Relaxed structures from a DFT study of the 180° domain wall on (10-10) in wurtzite Zn0.500Mg0.500O

They can include metastable forms and reference structures, such as a clean host or a free molecule. Learned potentials proposed many of the starting structures, and made any amorphous part.

The alloy with the wall at one place (54 Mg, 108 O and 54 Zn atoms), relaxed in r2SCAN+rVV10:
216
Lattice="10.2631 0 0.0021 0 9.7418 0.0006 0.0077 1.624 25.4219" pbc="T T T"
O 2.941 2.346 0.987
Mg 4.939 2.323 0.991
O 7.953 2.328 0.989
Zn 10.006 2.359 1
O 2.891 5.592 0.982
Mg 4.906 5.597 0.97
O 8.021 5.581 0.971
Mg 10.018 5.582 1
O 2.874 8.834 0.982
Zn 4.911 8.845 1.004
O 8.027 8.835 0.975
Zn 10.063 8.825 0.992
O 0.326 0.731 1.907
Zn 2.323 0.727 1.886
O 5.496 0.71 1.93
Mg 7.458 0.69 1.924
O 0.361 3.966 1.906
Mg 2.331 3.962 1.897
O 5.436 3.974 1.91
Zn 7.419 3.97 1.907
O 0.363 7.2 1.907
Mg 2.331 7.212 1.912
O 5.457 7.207 1.914
Zn 7.438 7.215 1.876
O 2.866 0.731 3.796
Zn 4.854 0.728 3.795
O 8.065 0.722 3.784
Mg 10.027 0.708 3.788
O 2.928 3.955 3.774
Mg 4.897 3.969 3.796
O 8.016 3.964 3.789
Zn 9.999 3.969 3.781
O 2.945 7.225 3.776
Mg 4.913 7.224 3.799
O 8.018 7.225 3.773
Zn 10.005 7.232 3.779
O 0.335 2.339 4.719
O 5.478 2.349 4.731
Mg 7.453 2.326 4.717
Mg 2.307 2.368 4.731
O 0.348 5.597 4.699
Zn 2.337 5.593 4.682
O 5.47 5.594 4.726
Zn 7.45 5.603 4.736
O 0.365 8.84 4.721
Mg 2.332 8.821 4.717
O 5.448 8.845 4.746
Zn 7.434 8.857 4.724
O 2.925 2.339 6.593
Mg 4.897 2.338 6.608
O 8.002 2.343 6.596
Zn 9.991 2.343 6.598
O 2.888 5.585 6.589
Zn 4.882 5.577 6.609
O 8.081 5.589 6.596
Mg 10.052 5.596 6.575
O 2.915 8.848 6.593
Mg 4.889 8.847 6.627
O 8.05 8.843 6.598
Mg 10.024 8.825 6.583
O 0.306 0.709 7.545
Zn 2.292 0.728 7.538
O 5.492 0.722 7.545
Mg 7.458 0.715 7.542
Zn 2.298 3.948 7.529
O 0.316 3.97 7.535
O 5.49 3.961 7.545
Mg 7.461 3.981 7.527
O 0.336 7.215 7.529
Zn 2.314 7.225 7.529
O 5.473 7.212 7.539
Zn 7.457 7.208 7.53
O 2.917 0.724 9.411
Mg 4.896 0.723 9.407
O 8.055 0.727 9.409
Mg 10.028 0.727 9.44
O 2.911 3.974 9.403
Mg 4.882 3.989 9.41
O 8.052 3.989 9.399
Mg 10.027 3.96 9.42
O 2.903 7.215 9.411
Zn 4.894 7.207 9.426
O 8.069 7.209 9.409
Mg 10.043 7.222 9.409
O 0.346 2.347 10.348
O 5.455 2.357 10.336
Zn 7.435 2.363 10.324
O 0.32 5.591 10.342
Zn 2.295 5.59 10.337
O 0.345 8.841 10.348
O 5.468 8.845 10.347
Zn 7.45 8.834 10.331
Zn 2.318 2.353 10.353
O 5.493 5.588 10.358
Mg 7.459 5.598 10.355
Zn 2.319 8.841 10.358
O 2.95 2.338 12.218
Mg 4.919 2.354 12.225
O 8.027 2.35 12.212
Zn 10.011 2.358 12.226
O 2.901 5.599 12.22
Zn 4.892 5.609 12.245
O 8.085 5.607 12.211
Mg 10.047 5.581 12.228
Mg 4.906 8.828 12.228
O 8.027 8.838 12.221
Zn 10.008 8.844 12.228
O 2.938 8.851 12.228
O 0.329 3.967 13.147
Zn 2.363 3.95 13.13
Zn 7.506 3.997 13.132
Zn 2.339 7.236 13.136
O 5.509 7.223 13.145
Mg 2.324 10.473 13.125
O 5.475 10.462 13.13
Mg 7.485 10.466 13.135
O 5.468 3.977 13.151
O 0.297 7.214 13.154
Mg 7.509 7.207 13.157
O 0.327 10.47 13.154
Mg 0.394 3.949 15.097
O 2.389 3.968 15.1
Zn 5.552 3.981 15.112
O 7.596 3.968 15.101
Zn 0.383 7.201 15.121
O 2.415 7.208 15.096
Zn 5.534 7.229 15.114
O 7.574 7.218 15.111
Zn 0.413 10.476 15.135
O 2.454 10.465 15.078
Mg 5.512 10.452 15.089
O 7.513 10.466 15.096
O 4.989 2.346 16.026
Mg 8.102 2.323 16.024
O 10.068 2.342 16.035
Zn 3 2.357 16.009
Mg 3.001 5.581 15.988
O 4.969 5.596 16.035
Mg 8.129 5.598 16.025
O 10.097 5.569 16.039
Mg 2.966 8.834 16.007
O 4.934 8.845 16.028
O 10.116 8.843 16.045
Zn 8.12 8.86 16.018
O 2.404 2.348 17.893
Zn 5.548 2.338 17.928
O 7.534 2.348 17.903
Zn 0.426 2.351 17.904
Mg 0.444 5.595 17.899
O 2.414 5.614 17.872
Mg 5.572 5.59 17.905
O 7.544 5.61 17.9
Zn 0.459 8.824 17.926
O 2.44 8.836 17.9
O 7.522 8.844 17.904
Mg 5.551 8.85 17.893
Zn 2.995 3.986 18.808
O 4.979 3.979 18.842
Zn 8.119 3.972 18.847
O 10.105 3.98 18.838
Mg 3.014 7.212 18.84
O 4.986 7.219 18.835
Mg 8.14 7.234 18.833
Mg 2.975 10.471 18.834
Zn 8.134 10.466 18.833
O 10.12 10.46 18.847
O 10.113 7.202 18.854
O 4.946 10.453 18.851
Zn 0.438 3.984 20.711
O 2.423 3.976 20.701
Mg 5.543 3.955 20.719
O 7.516 3.978 20.723
Mg 0.443 7.225 20.723
O 2.412 7.225 20.708
Mg 5.557 7.228 20.715
O 7.536 7.209 20.7
Zn 0.441 10.464 20.73
O 2.425 10.478 20.716
Mg 5.544 10.478 20.725
O 7.515 10.47 20.706
O 4.937 2.348 21.645
Zn 8.151 2.346 21.618
Zn 3.019 5.601 21.639
O 5.001 5.596 21.639
O 10.094 5.607 21.65
O 4.982 8.847 21.648
Zn 8.128 8.844 21.619
Mg 2.972 2.361 21.667
O 10.131 2.357 21.667
Mg 8.128 5.597 21.65
Zn 3.001 8.848 21.674
O 10.105 8.838 21.654
Zn 5.567 2.333 23.511
O 7.556 2.348 23.509
O 2.371 2.354 23.529
Zn 0.431 5.577 23.533
O 2.422 5.58 23.524
Mg 5.539 5.612 23.522
O 7.504 5.596 23.508
Mg 0.406 8.848 23.526
Zn 5.553 8.835 23.541
O 7.547 8.835 23.517
O 2.371 8.855 23.537
Mg 0.407 2.378 23.56
Zn 2.998 3.949 24.44
Mg 2.941 7.227 24.44
O 4.943 7.215 24.438
Zn 8.113 7.196 24.415
Mg 2.959 10.48 24.449
O 4.96 10.467 24.448
Zn 8.102 10.464 24.434
O 5.052 3.972 24.458
Mg 8.051 3.987 24.457
O 10.047 3.984 24.455
O 10.157 7.219 24.465
O 10.145 10.473 24.452

The alloy with the wall at one place (54 Mg, 108 O and 54 Zn atoms), relaxed in r2SCAN+rVV10:
216
Lattice="10.2631 0 -0.0005 0 9.7418 0.0004 0.0014 1.6235 25.4226" pbc="T T T"
O 7.98 5.6 0.949
O 2.882 2.343 0.98
Zn 4.917 2.337 0.997
O 7.998 2.338 0.98
Zn 10.034 2.339 0.99
O 2.914 5.581 0.975
Mg 4.915 5.602 0.968
Zn 10.019 5.573 1.005
O 2.837 8.834 0.964
Zn 4.88 8.833 0.995
O 8.064 8.836 0.993
Mg 10.06 8.829 0.966
O 0.341 0.71 1.909
Mg 2.309 0.721 1.884
O 5.473 0.707 1.915
Mg 7.444 0.71 1.882
O 0.355 3.96 1.912
Mg 2.327 3.974 1.896
O 5.45 3.978 1.908
Zn 7.442 3.97 1.882
O 0.321 7.202 1.911
Zn 2.312 7.189 1.89
O 5.496 7.217 1.899
Mg 7.461 7.222 1.894
O 2.899 0.741 3.759
Mg 4.87 0.715 3.782
O 8.023 0.736 3.767
Mg 9.994 0.724 3.775
O 2.914 3.965 3.773
Mg 4.884 3.961 3.782
O 8.004 3.972 3.781
Zn 9.984 3.968 3.787
O 2.895 7.215 3.777
Zn 4.879 7.226 3.776
O 8.035 7.217 3.771
Zn 10.013 7.202 3.805
O 0.33 2.337 4.715
O 5.454 2.338 4.724
Mg 7.428 2.347 4.717
Mg 2.303 2.355 4.708
O 0.359 5.58 4.721
Mg 2.331 5.582 4.71
O 5.438 5.588 4.726
Zn 7.422 5.612 4.709
O 0.329 8.848 4.712
O 5.462 8.847 4.717
Zn 7.447 8.841 4.707
Zn 2.316 8.856 4.702
O 2.893 2.348 6.583
Mg 4.87 2.336 6.605
O 8.043 2.341 6.578
Mg 10.014 2.369 6.586
O 2.925 5.609 6.58
Mg 4.894 5.595 6.615
O 8.013 5.594 6.592
Zn 10 5.601 6.59
O 2.926 8.844 6.58
O 8.012 8.841 6.598
Zn 9.998 8.818 6.589
Mg 4.9 8.851 6.592
O 0.304 0.727 7.52
Zn 2.287 0.713 7.514
O 5.489 0.725 7.522
Mg 7.456 0.735 7.526
O 0.322 3.977 7.534
Zn 2.307 3.992 7.517
O 5.461 3.962 7.523
Zn 7.436 3.953 7.524
O 0.35 7.216 7.534
Mg 2.315 7.227 7.501
O 5.447 7.225 7.533
Zn 7.425 7.214 7.543
O 2.922 0.718 9.387
Mg 4.889 0.707 9.387
O 8.013 0.718 9.402
Zn 10.003 0.74 9.42
O 2.881 3.97 9.404
Zn 4.866 3.955 9.399
O 8.052 3.975 9.401
Mg 10.022 3.982 9.417
O 2.881 7.228 9.378
O 8.051 7.213 9.413
Mg 10.015 7.204 9.406
Zn 4.869 7.251 9.422
Mg 2.333 2.332 10.305
O 5.418 2.332 10.335
O 0.334 2.358 10.318
Zn 7.461 2.353 10.305
O 0.371 5.599 10.309
Mg 2.376 5.611 10.335
O 5.39 5.595 10.339
Zn 7.428 5.59 10.301
O 0.277 8.837 10.336
Zn 2.324 8.847 10.301
Mg 7.482 8.836 10.341
O 5.482 8.855 10.331
Mg 0.366 2.334 12.276
O 2.373 2.342 12.269
Mg 5.531 2.345 12.289
O 7.54 2.336 12.281
Zn 0.387 5.609 12.273
O 2.424 5.587 12.287
Zn 5.477 5.564 12.316
O 7.51 5.585 12.268
Zn 0.386 8.819 12.3
O 2.429 8.836 12.272
Mg 5.487 8.842 12.292
O 7.493 8.823 12.298
O 4.919 3.939 13.224
Mg 2.951 3.954 13.195
Zn 8.117 3.976 13.19
O 10.098 3.97 13.197
Zn 2.973 7.202 13.221
O 4.965 7.212 13.228
Mg 8.077 7.201 13.193
O 10.045 7.208 13.211
Zn 8.106 10.435 13.209
Mg 2.958 10.477 13.19
O 4.925 10.472 13.203
O 10.094 10.453 13.214
Zn 0.421 3.966 15.084
O 2.406 3.972 15.081
Mg 5.532 3.986 15.085
O 7.499 3.976 15.068
Mg 0.402 7.213 15.07
O 2.362 7.216 15.097
Zn 5.56 7.203 15.116
O 7.55 7.218 15.086
Zn 0.428 10.457 15.101
O 2.411 10.454 15.078
Mg 5.522 10.461 15.072
O 7.493 10.45 15.086
Zn 2.981 2.345 16.028
Zn 8.102 2.347 15.985
O 10.083 2.343 16.012
O 4.966 2.35 16.011
Mg 2.967 5.596 16.019
O 4.934 5.584 16.035
Zn 8.13 5.577 16.019
O 10.115 5.595 16.029
Mg 2.97 8.831 16.015
O 4.942 8.845 16.018
Mg 8.111 8.847 16.033
O 10.086 8.828 16.028
Mg 0.39 2.335 17.889
O 2.361 2.342 17.895
Zn 5.55 2.346 17.888
O 7.542 2.338 17.885
Mg 0.409 5.592 17.911
O 2.385 5.592 17.894
Mg 5.542 5.582 17.894
O 7.515 5.602 17.895
Zn 0.419 8.838 17.922
O 2.412 8.835 17.898
Mg 5.529 8.834 17.884
O 7.499 8.835 17.892
Zn 2.979 3.961 18.838
O 4.958 3.966 18.835
Zn 8.122 3.975 18.818
O 10.104 3.963 18.832
Zn 3.003 7.204 18.844
O 4.988 7.209 18.834
Mg 8.107 7.225 18.832
Mg 8.097 10.446 18.826
Zn 2.997 10.475 18.83
O 4.979 10.458 18.835
O 10.068 10.467 18.843
O 10.075 7.206 18.851
Mg 0.379 3.959 20.718
O 2.354 3.962 20.706
Zn 5.556 3.978 20.711
O 7.543 3.967 20.71
Mg 0.408 7.222 20.725
O 2.383 7.214 20.713
Mg 5.53 7.215 20.714
O 7.506 7.223 20.703
Mg 0.41 10.47 20.714
O 2.387 10.477 20.706
Mg 5.533 10.469 20.712
O 7.504 10.474 20.695
Mg 8.098 2.332 21.647
O 10.064 2.339 21.645
Zn 3.006 2.362 21.642
Zn 2.985 5.573 21.631
O 4.958 5.595 21.646
O 10.092 5.595 21.645
Zn 3.001 8.848 21.627
O 4.973 8.845 21.643
O 10.085 8.846 21.636
Zn 8.104 8.855 21.647
O 4.98 2.349 21.657
Zn 8.11 5.608 21.657
Mg 0.395 2.35 23.514
O 7.537 2.349 23.525
O 2.361 2.358 23.507
Zn 0.416 5.573 23.53
O 2.401 5.587 23.521
Mg 5.526 5.599 23.523
O 7.491 5.603 23.527
O 2.395 8.837 23.503
Mg 5.523 8.847 23.527
O 7.492 8.839 23.525
Zn 0.408 8.851 23.516
Zn 5.55 2.339 23.555
Zn 2.961 3.957 24.443
Mg 8.063 3.985 24.449
O 10.062 3.961 24.44
Mg 2.938 7.221 24.44
O 4.948 7.222 24.431
Mg 8.113 7.22 24.415
O 10.113 7.214 24.449
Zn 2.929 10.473 24.417
Zn 8.082 10.456 24.444
O 10.124 10.47 24.441
O 5.004 3.976 24.458
O 4.956 10.461 24.454

The alloy with the wall at one place (54 Mg, 108 O and 54 Zn atoms), relaxed in r2SCAN+rVV10:
216
Lattice="10.2631 0 0 0 9.7418 0 0.0002 1.6245 25.4225" pbc="T T T"
O 2.88 2.343 0.983
Zn 4.915 2.336 1.001
O 7.995 2.337 0.98
Zn 10.032 2.338 0.991
O 2.913 5.581 0.977
Mg 4.913 5.601 0.971
O 7.978 5.599 0.95
Zn 10.017 5.572 1.008
O 2.835 8.833 0.967
Zn 4.878 8.832 0.999
O 8.062 8.836 0.992
Mg 10.058 8.829 0.967
O 0.34 0.71 1.909
Mg 2.308 0.721 1.887
O 5.47 0.706 1.921
Mg 7.439 0.709 1.881
O 0.353 3.959 1.913
Mg 2.324 3.975 1.897
O 5.448 3.978 1.912
Zn 7.44 3.968 1.881
O 0.319 7.202 1.911
Zn 2.309 7.187 1.892
O 5.494 7.216 1.903
Mg 7.459 7.222 1.893
O 2.898 0.741 3.764
Mg 4.869 0.714 3.79
O 8.02 0.735 3.764
Mg 9.991 0.724 3.774
O 2.911 3.965 3.775
Mg 4.881 3.961 3.786
O 8.002 3.969 3.781
Zn 9.983 3.966 3.791
O 2.894 7.212 3.78
Zn 4.878 7.226 3.781
O 8.032 7.218 3.77
Zn 10.012 7.202 3.806
O 0.329 2.333 4.715
O 5.449 2.34 4.728
Mg 7.421 2.344 4.714
Mg 2.3 2.356 4.707
O 0.36 5.58 4.715
Mg 2.33 5.58 4.715
O 5.433 5.587 4.733
Zn 7.414 5.61 4.695
O 5.458 8.844 4.725
Zn 7.439 8.841 4.702
O 0.33 8.85 4.707
Zn 2.313 8.853 4.698
Mg 4.873 2.339 6.617
O 8.044 2.333 6.572
O 2.896 2.354 6.584
Mg 10.009 2.364 6.589
O 2.928 5.603 6.588
Mg 4.898 5.591 6.63
O 8.014 5.595 6.578
Zn 10.001 5.601 6.59
O 2.927 8.837 6.58
Mg 4.898 8.848 6.609
O 8.017 8.845 6.59
Zn 10.002 8.822 6.588
O 0.28 0.727 7.519
Zn 2.321 0.712 7.481
O 5.48 0.726 7.504
Mg 7.482 0.731 7.527
O 0.293 3.975 7.51
Zn 2.335 3.991 7.517
O 5.455 3.96 7.526
Zn 7.483 3.953 7.495
O 0.331 7.217 7.51
Mg 2.33 7.223 7.501
O 5.428 7.222 7.539
Zn 7.468 7.215 7.509
Zn 0.394 0.708 9.49
O 2.437 0.718 9.451
Mg 5.482 0.731 9.457
O 7.487 0.717 9.483
Mg 0.348 3.973 9.461
O 2.35 3.984 9.484
Zn 5.526 3.959 9.49
O 7.572 3.958 9.465
Mg 0.349 7.235 9.476
O 2.35 7.212 9.46
Zn 5.534 7.21 9.501
O 7.578 7.232 9.475
O 4.92 2.345 10.402
Zn 8.116 2.315 10.39
O 10.101 2.341 10.401
Mg 2.951 2.362 10.372
Mg 2.955 5.611 10.377
O 4.926 5.587 10.398
Zn 8.107 5.588 10.397
O 10.091 5.6 10.394
Zn 2.974 8.808 10.368
O 4.965 8.842 10.406
O 10.051 8.848 10.407
Mg 8.088 8.87 10.418
Mg 0.4 2.33 12.276
O 2.369 2.344 12.254
Mg 5.545 2.35 12.264
O 7.521 2.334 12.278
Zn 0.414 5.611 12.273
O 2.394 5.587 12.263
Zn 5.528 5.56 12.284
O 7.507 5.582 12.271
Zn 0.427 8.817 12.272
O 2.409 8.833 12.271
Mg 5.512 8.841 12.29
O 7.481 8.825 12.28
O 4.921 3.945 13.214
Mg 2.948 3.96 13.199
Zn 8.128 3.965 13.203
O 10.107 3.963 13.205
Zn 2.979 7.195 13.224
O 4.97 7.205 13.222
Mg 8.079 7.207 13.203
O 10.048 7.216 13.212
Zn 8.111 10.437 13.218
O 10.1 10.45 13.214
Mg 2.961 10.476 13.193
O 4.931 10.474 13.199
Zn 0.419 3.965 15.089
O 2.407 3.974 15.082
Mg 5.53 3.987 15.076
O 7.499 3.976 15.072
Mg 0.403 7.216 15.067
O 2.366 7.213 15.094
Zn 5.555 7.201 15.111
O 7.548 7.221 15.09
O 7.494 10.449 15.088
Zn 0.425 10.455 15.098
O 2.412 10.456 15.077
Mg 5.522 10.464 15.069
Zn 2.982 2.345 16.03
Zn 8.102 2.347 15.99
O 10.083 2.341 16.017
O 4.967 2.353 16.01
Mg 2.968 5.596 16.024
O 4.934 5.583 16.036
Zn 8.13 5.578 16.021
O 10.115 5.598 16.031
Mg 2.97 8.831 16.015
O 4.942 8.845 16.016
Mg 8.112 8.847 16.038
O 10.088 8.827 16.033
Mg 0.391 2.334 17.892
O 2.362 2.342 17.897
Zn 5.549 2.346 17.887
O 7.541 2.338 17.888
Mg 0.409 5.593 17.913
O 2.384 5.592 17.897
Mg 5.543 5.582 17.894
O 7.516 5.602 17.897
Zn 0.42 8.838 17.925
O 2.413 8.835 17.898
Mg 5.528 8.834 17.883
O 7.499 8.835 17.895
Zn 2.979 3.961 18.84
O 4.958 3.966 18.837
Zn 8.122 3.975 18.82
O 10.104 3.963 18.834
Zn 3.003 7.204 18.846
O 4.988 7.208 18.835
Mg 8.106 7.225 18.834
Mg 8.097 10.445 18.829
Zn 2.997 10.474 18.831
O 4.978 10.458 18.835
O 10.068 10.466 18.846
O 10.074 7.206 18.855
Mg 0.378 3.958 20.72
O 2.354 3.962 20.708
Zn 5.556 3.978 20.713
O 7.543 3.966 20.712
Mg 0.408 7.222 20.728
O 2.382 7.214 20.715
Mg 5.529 7.215 20.716
O 7.505 7.223 20.705
Mg 0.41 10.469 20.716
O 2.387 10.477 20.708
Mg 5.532 10.469 20.713
O 7.503 10.473 20.698
Mg 8.097 2.332 21.649
O 10.063 2.339 21.647
Zn 3.005 2.362 21.645
Zn 2.984 5.572 21.634
O 4.957 5.595 21.648
O 10.092 5.595 21.647
Zn 3.001 8.848 21.629
O 4.972 8.845 21.645
O 10.084 8.845 21.639
Zn 8.103 8.855 21.649
O 4.979 2.348 21.659
Zn 8.109 5.608 21.658
Mg 0.394 2.35 23.515
O 7.535 2.348 23.526
O 2.36 2.357 23.51
Zn 0.415 5.572 23.532
O 2.401 5.586 23.523
Mg 5.524 5.599 23.525
O 7.49 5.603 23.528
O 2.394 8.837 23.506
Mg 5.522 8.847 23.53
O 7.491 8.839 23.527
Zn 0.408 8.851 23.518
Zn 5.548 2.339 23.558
Zn 2.96 3.957 24.445
Mg 8.061 3.985 24.449
O 10.06 3.96 24.441
Mg 2.937 7.221 24.443
O 4.947 7.222 24.433
Mg 8.111 7.219 24.416
Zn 2.927 10.473 24.42
Zn 8.081 10.456 24.444
O 10.123 10.47 24.442
O 5.003 3.975 24.461
O 10.112 7.213 24.451
O 4.955 10.46 24.457

The alloy with the wall at one place (54 Mg, 108 O and 54 Zn atoms), relaxed in r2SCAN+rVV10:
216
Lattice="10.2631 0 0 0 9.7418 0 0.0002 1.6245 25.4225" pbc="T T T"
O 2.889 2.345 0.987
Zn 4.924 2.339 1.003
O 8.005 2.34 0.987
Zn 10.041 2.341 0.997
O 2.922 5.583 0.982
Mg 4.922 5.603 0.974
O 7.988 5.601 0.956
Zn 10.027 5.575 1.013
O 2.844 8.836 0.971
Zn 4.887 8.835 1.001
O 8.071 8.838 1
Mg 10.068 8.83 0.973
O 0.349 0.712 1.916
Mg 2.316 0.723 1.891
O 5.481 0.709 1.922
Mg 7.451 0.712 1.889
O 0.363 3.962 1.919
Mg 2.334 3.976 1.903
O 5.457 3.98 1.915
Zn 7.449 3.972 1.888
O 0.329 7.204 1.919
Zn 2.32 7.19 1.897
O 5.503 7.218 1.905
Mg 7.469 7.224 1.901
O 2.907 0.743 3.766
Mg 4.878 0.717 3.788
O 8.031 0.738 3.773
Mg 10.002 0.725 3.782
O 2.921 3.967 3.781
Mg 4.892 3.963 3.788
O 8.012 3.974 3.787
Zn 9.991 3.97 3.794
O 2.903 7.217 3.785
Zn 4.887 7.228 3.781
O 8.043 7.219 3.778
Zn 10.021 7.204 3.813
O 0.338 2.338 4.721
O 5.461 2.34 4.731
Mg 7.435 2.349 4.723
Mg 2.312 2.356 4.716
O 0.366 5.582 4.73
Mg 2.338 5.584 4.719
O 5.446 5.59 4.732
Zn 7.431 5.613 4.716
O 5.471 8.849 4.722
Zn 7.455 8.842 4.714
O 0.337 8.851 4.721
Zn 2.324 8.858 4.711
O 2.901 2.348 6.592
Mg 4.879 2.336 6.612
O 8.05 2.343 6.583
Mg 10.021 2.371 6.59
O 2.933 5.612 6.589
Mg 4.903 5.597 6.62
O 8.02 5.595 6.6
Zn 10.006 5.602 6.599
O 2.933 8.846 6.588
O 8.021 8.843 6.604
Zn 10.006 8.82 6.598
Mg 4.906 8.852 6.595
O 0.31 0.733 7.529
Zn 2.297 0.714 7.53
O 5.498 0.724 7.528
Mg 7.466 0.738 7.534
O 0.333 3.976 7.54
Zn 2.32 3.993 7.526
O 5.466 3.964 7.531
Zn 7.444 3.954 7.539
O 0.358 7.217 7.543
Mg 2.325 7.23 7.514
O 5.454 7.228 7.54
Zn 7.436 7.216 7.554
O 2.924 0.718 9.402
Mg 4.894 0.702 9.388
O 8.015 0.721 9.411
Zn 10.004 0.747 9.424
O 2.88 3.975 9.418
Zn 4.867 3.966 9.402
O 8.058 3.969 9.41
Mg 10.029 3.976 9.417
O 2.885 7.227 9.393
Zn 4.872 7.246 9.421
O 8.056 7.221 9.42
Mg 10.021 7.211 9.412
Mg 2.315 2.331 10.327
O 5.444 2.334 10.337
Zn 7.421 2.355 10.333
O 0.376 5.597 10.328
O 5.443 5.598 10.35
Zn 7.422 5.589 10.324
O 0.317 8.845 10.344
Zn 2.303 8.847 10.344
Mg 7.457 8.839 10.348
O 0.346 2.36 10.361
Mg 2.345 5.615 10.352
O 5.492 8.85 10.36
O 2.91 2.343 12.197
Mg 4.878 2.348 12.212
O 8.029 2.338 12.223
Mg 10 2.335 12.234
O 2.904 5.603 12.227
O 8.043 5.572 12.199
Zn 10.031 5.565 12.198
O 2.923 8.823 12.221
Mg 4.892 8.804 12.23
O 8.018 8.841 12.223
Zn 10.006 8.867 12.235
Zn 4.888 5.612 12.258
O 0.365 3.951 13.13
Mg 2.367 3.963 13.14
Zn 7.446 3.972 13.12
O 0.245 7.212 13.148
Zn 2.303 7.217 13.138
O 0.368 10.473 13.143
Mg 2.366 10.462 13.132
O 5.386 10.457 13.144
Zn 7.433 10.457 13.139
O 5.405 3.959 13.159
O 5.536 7.215 13.154
Mg 7.537 7.194 13.157
Zn 0.401 3.967 15.095
O 2.455 3.975 15.092
Mg 5.501 3.986 15.113
O 7.5 3.977 15.093
Mg 0.343 7.215 15.102
O 2.338 7.217 15.108
Zn 5.565 7.205 15.125
O 7.624 7.222 15.11
Zn 0.417 10.461 15.112
O 2.464 10.455 15.09
Mg 5.485 10.461 15.1
O 7.485 10.453 15.106
Zn 2.983 2.348 16.035
Zn 8.099 2.347 15.982
O 10.086 2.344 16.013
O 4.967 2.352 16.032
Mg 2.97 5.609 16.011
O 4.937 5.603 16.039
Zn 8.132 5.568 16.03
O 10.118 5.579 16.045
Mg 2.971 8.82 16.01
O 4.944 8.827 16.023
Mg 8.119 8.864 16.039
O 10.089 8.851 16.043
Mg 0.391 2.337 17.895
O 2.361 2.344 17.905
Zn 5.565 2.347 17.904
O 7.555 2.34 17.892
Mg 0.424 5.59 17.923
O 2.397 5.594 17.895
Mg 5.545 5.587 17.903
O 7.516 5.602 17.907
Zn 0.433 8.843 17.937
O 2.421 8.836 17.901
Mg 5.534 8.832 17.892
O 7.504 8.838 17.9
Zn 2.985 3.962 18.841
O 4.964 3.968 18.842
Zn 8.128 3.978 18.826
O 10.11 3.965 18.841
O 4.994 7.211 18.845
Mg 8.113 7.227 18.835
Mg 8.103 10.447 18.834
Zn 3.003 10.477 18.833
O 4.985 10.458 18.84
Zn 3.009 7.205 18.85
O 10.083 7.207 18.854
O 10.074 10.47 18.852
Mg 0.386 3.959 20.726
O 2.362 3.965 20.711
Zn 5.563 3.981 20.719
O 7.549 3.968 20.718
Mg 0.413 7.224 20.731
O 2.388 7.216 20.719
Mg 5.539 7.217 20.723
O 7.516 7.225 20.709
Mg 0.418 10.472 20.722
O 2.395 10.478 20.712
Mg 5.538 10.47 20.72
O 7.509 10.476 20.703
Zn 3.012 2.364 21.648
Zn 2.992 5.575 21.638
Zn 3.008 8.85 21.633
O 10.092 8.848 21.642
Mg 8.104 2.333 21.655
O 10.071 2.341 21.653
O 4.986 2.35 21.663
O 4.965 5.598 21.654
Zn 8.117 5.61 21.663
O 10.099 5.597 21.651
O 4.979 8.846 21.651
Zn 8.11 8.857 21.654
Mg 0.402 2.352 23.522
O 2.368 2.36 23.513
O 7.544 2.351 23.532
Zn 0.423 5.575 23.537
O 2.408 5.589 23.527
Mg 5.533 5.601 23.53
O 7.498 5.605 23.534
O 2.402 8.839 23.51
Mg 5.53 8.849 23.535
O 7.499 8.841 23.532
Zn 0.416 8.853 23.522
Zn 5.556 2.341 23.561
Zn 2.968 3.959 24.449
O 10.069 3.963 24.447
Mg 2.945 7.223 24.447
O 4.955 7.224 24.438
Mg 8.12 7.221 24.422
Zn 2.935 10.475 24.423
O 10.132 10.471 24.448
O 5.011 3.978 24.465
Mg 8.07 3.987 24.456
O 10.121 7.216 24.456
O 4.963 10.463 24.46
Zn 8.089 10.458 24.451
